Relaxed structures from a DFT study of CH2CHC adsorbed on Mo/N-terminated β-Mo2N(001)

They can include metastable forms and reference structures, such as a clean host or a free molecule. Learned potentials proposed many of the starting structures, and made any amorphous part.

A slab (C3H3Mo72N36), relaxed in rev-vdW-DF2 with the first 72 atoms held:
114
Lattice="12.0037 0 0 -3.0009 9.0027 0 0 0 25" pbc="T T F"
Mo 1.511 1.5 6
Mo 7.512 1.5 6
Mo -1.49 4.501 6
Mo 4.511 4.501 6
Mo 1.51 7.502 6
Mo 7.512 7.502 6
N 0.01 0 6.094
N 6.012 0 6.094
N 3.011 3.001 6.094
N 9.013 3.001 6.094
N 0.01 6.002 6.094
N 6.012 6.002 6.094
Mo 4.511 1.5 6.189
Mo 10.513 1.5 6.189
Mo 1.511 4.501 6.189
Mo 7.512 4.501 6.189
Mo -1.49 7.502 6.189
Mo 4.511 7.502 6.189
Mo 3.011 0 7.997
Mo 9.013 0 7.997
Mo 0.01 3.001 7.997
Mo 6.012 3.001 7.997
Mo 3.011 6.002 7.997
Mo 9.013 6.002 7.997
N 1.511 1.5 8.091
N 7.512 1.5 8.091
N -1.49 4.501 8.091
N 4.511 4.501 8.091
N 1.51 7.502 8.091
N 7.512 7.502 8.091
Mo 0.01 0 8.185
Mo 6.012 0 8.185
Mo 3.011 3.001 8.185
Mo 9.013 3.001 8.185
Mo 0.01 6.002 8.185
Mo 6.012 6.002 8.185
Mo 4.511 1.5 9.993
Mo 10.513 1.5 9.993
Mo 1.511 4.501 9.993
Mo 7.512 4.501 9.993
Mo -1.49 7.502 9.993
Mo 4.511 7.502 9.993
N 3.011 0 10.088
N 9.013 0 10.088
N 0.01 3.001 10.088
N 6.012 3.001 10.088
N 3.011 6.002 10.088
N 9.013 6.002 10.088
Mo 1.511 1.5 10.182
Mo 7.512 1.5 10.182
Mo -1.49 4.501 10.182
Mo 4.511 4.501 10.182
Mo 1.51 7.502 10.182
Mo 7.512 7.502 10.182
Mo 0.01 0 11.99
Mo 6.012 0 11.99
Mo 3.011 3.001 11.99
Mo 9.013 3.001 11.99
Mo 0.01 6.002 11.99
Mo 6.012 6.002 11.99
N 4.511 1.5 12.084
N 10.513 1.5 12.084
N 1.511 4.501 12.084
N 7.512 4.501 12.084
N -1.49 7.502 12.084
N 4.511 7.502 12.084
Mo 3.011 0 12.178
Mo 9.013 0 12.178
Mo 0.01 3.001 12.178
Mo 6.012 3.001 12.178
Mo 3.011 6.002 12.178
Mo 9.013 6.002 12.178
N 11.993 0.023 14.06
Mo 7.519 1.488 14.15
N 3.01 2.995 14.061
N 9.005 3.005 14.052
Mo 4.514 4.503 14.13
N -0.006 6.012 14.065
N 6.004 6.001 14.053
N 3.012 8.985 14.056
Mo 1.498 1.539 14.184
Mo 10.453 1.458 14.238
Mo -1.482 4.498 14.151
Mo 1.476 4.473 14.182
Mo -1.502 7.532 14.243
Mo 1.504 7.487 14.171
Mo 7.498 7.51 14.16
Mo 4.503 1.473 14.258
Mo 7.512 4.501 14.263
Mo 4.542 7.527 14.258
Mo 6.011 0.014 16.05
Mo 9.017 0.003 15.986
Mo 6.021 2.97 15.984
Mo 8.988 3 16.049
Mo 6.067 6.034 16.049
Mo 9.021 6.029 15.984
Mo 0.008 8.99 16.003
Mo 0.017 0.004 16.054
Mo 0.074 3.103 16.082
Mo 2.943 3.065 16.075
Mo 0.087 5.913 16.081
Mo 2.993 5.915 16.143
N 4.635 4.479 16.229
N 1.513 1.464 16.338
N 7.531 1.471 16.342
N 10.428 4.518 16.283
N 1.506 7.546 16.312
N 7.524 7.538 16.355
C 1.331 4.492 17.117
C 2.423 4.587 18.006
H 2.979 3.653 18.307
C 3.023 5.831 18.404
H 2.347 6.637 18.702
H 3.962 5.784 18.961

A slab (C3H3Mo72N36), relaxed in rev-vdW-DF2 with the first 72 atoms held:
114
Lattice="12.0037 0 0 -3.0009 9.0027 0 0 0 25" pbc="T T F"
Mo 1.511 1.5 6
Mo 7.512 1.5 6
Mo -1.49 4.501 6
Mo 4.511 4.501 6
Mo 1.51 7.502 6
Mo 7.512 7.502 6
N 0.01 0 6.094
N 6.012 0 6.094
N 3.011 3.001 6.094
N 9.013 3.001 6.094
N 0.01 6.002 6.094
N 6.012 6.002 6.094
Mo 4.511 1.5 6.189
Mo 10.513 1.5 6.189
Mo 1.511 4.501 6.189
Mo 7.512 4.501 6.189
Mo -1.49 7.502 6.189
Mo 4.511 7.502 6.189
Mo 3.011 0 7.997
Mo 9.013 0 7.997
Mo 0.01 3.001 7.997
Mo 6.012 3.001 7.997
Mo 3.011 6.002 7.997
Mo 9.013 6.002 7.997
N 1.511 1.5 8.091
N 7.512 1.5 8.091
N -1.49 4.501 8.091
N 4.511 4.501 8.091
N 1.51 7.502 8.091
N 7.512 7.502 8.091
Mo 0.01 0 8.185
Mo 6.012 0 8.185
Mo 3.011 3.001 8.185
Mo 9.013 3.001 8.185
Mo 0.01 6.002 8.185
Mo 6.012 6.002 8.185
Mo 4.511 1.5 9.993
Mo 10.513 1.5 9.993
Mo 1.511 4.501 9.993
Mo 7.512 4.501 9.993
Mo -1.49 7.502 9.993
Mo 4.511 7.502 9.993
N 3.011 0 10.088
N 9.013 0 10.088
N 0.01 3.001 10.088
N 6.012 3.001 10.088
N 3.011 6.002 10.088
N 9.013 6.002 10.088
Mo 1.511 1.5 10.182
Mo 7.512 1.5 10.182
Mo -1.49 4.501 10.182
Mo 4.511 4.501 10.182
Mo 1.51 7.502 10.182
Mo 7.512 7.502 10.182
Mo 0.01 0 11.99
Mo 6.012 0 11.99
Mo 3.011 3.001 11.99
Mo 9.013 3.001 11.99
Mo 0.01 6.002 11.99
Mo 6.012 6.002 11.99
N 4.511 1.5 12.084
N 10.513 1.5 12.084
N 1.511 4.501 12.084
N 7.512 4.501 12.084
N -1.49 7.502 12.084
N 4.511 7.502 12.084
Mo 3.011 0 12.178
Mo 9.013 0 12.178
Mo 0.01 3.001 12.178
Mo 6.012 3.001 12.178
Mo 3.011 6.002 12.178
Mo 9.013 6.002 12.178
N 9.024 2.998 14.032
N 5.997 0.025 14.056
N 3.014 3.015 14.065
N 0.01 6 14.057
N 5.998 6.019 14.068
Mo 7.507 7.498 14.147
N -2.977 8.998 14.051
Mo 1.524 1.498 14.161
Mo 7.52 1.538 14.162
Mo 4.516 4.52 14.185
Mo 7.516 4.487 14.206
Mo 10.478 4.498 14.158
Mo 1.499 7.509 14.161
Mo 4.508 7.527 14.238
Mo -1.426 7.556 14.232
Mo 4.489 1.49 14.264
Mo 10.517 1.483 14.264
Mo 1.509 4.503 14.273
Mo 3.015 0.004 15.988
Mo 0.009 2.998 15.985
Mo 6.058 3.037 16.028
Mo 3.025 6.01 15.989
Mo -2.97 8.998 16.042
Mo 2.991 8.951 16.048
Mo 6.024 8.989 15.974
Mo 2.99 2.992 16.061
Mo 6.122 5.9 16.088
Mo 8.944 5.941 16.065
Mo 0.008 6.018 16.055
Mo 8.88 3.021 16.176
N 7.48 1.399 16.274
N 1.519 1.486 16.344
N -1.448 4.48 16.271
N 4.471 4.5 16.331
N 1.492 7.492 16.349
N 7.517 7.564 16.292
C 7.582 4.726 17.15
C 7.658 3.633 18.042
H 6.716 3.094 18.329
C 8.893 3.016 18.442
H 9.724 3.677 18.703
H 8.831 2.092 19.02
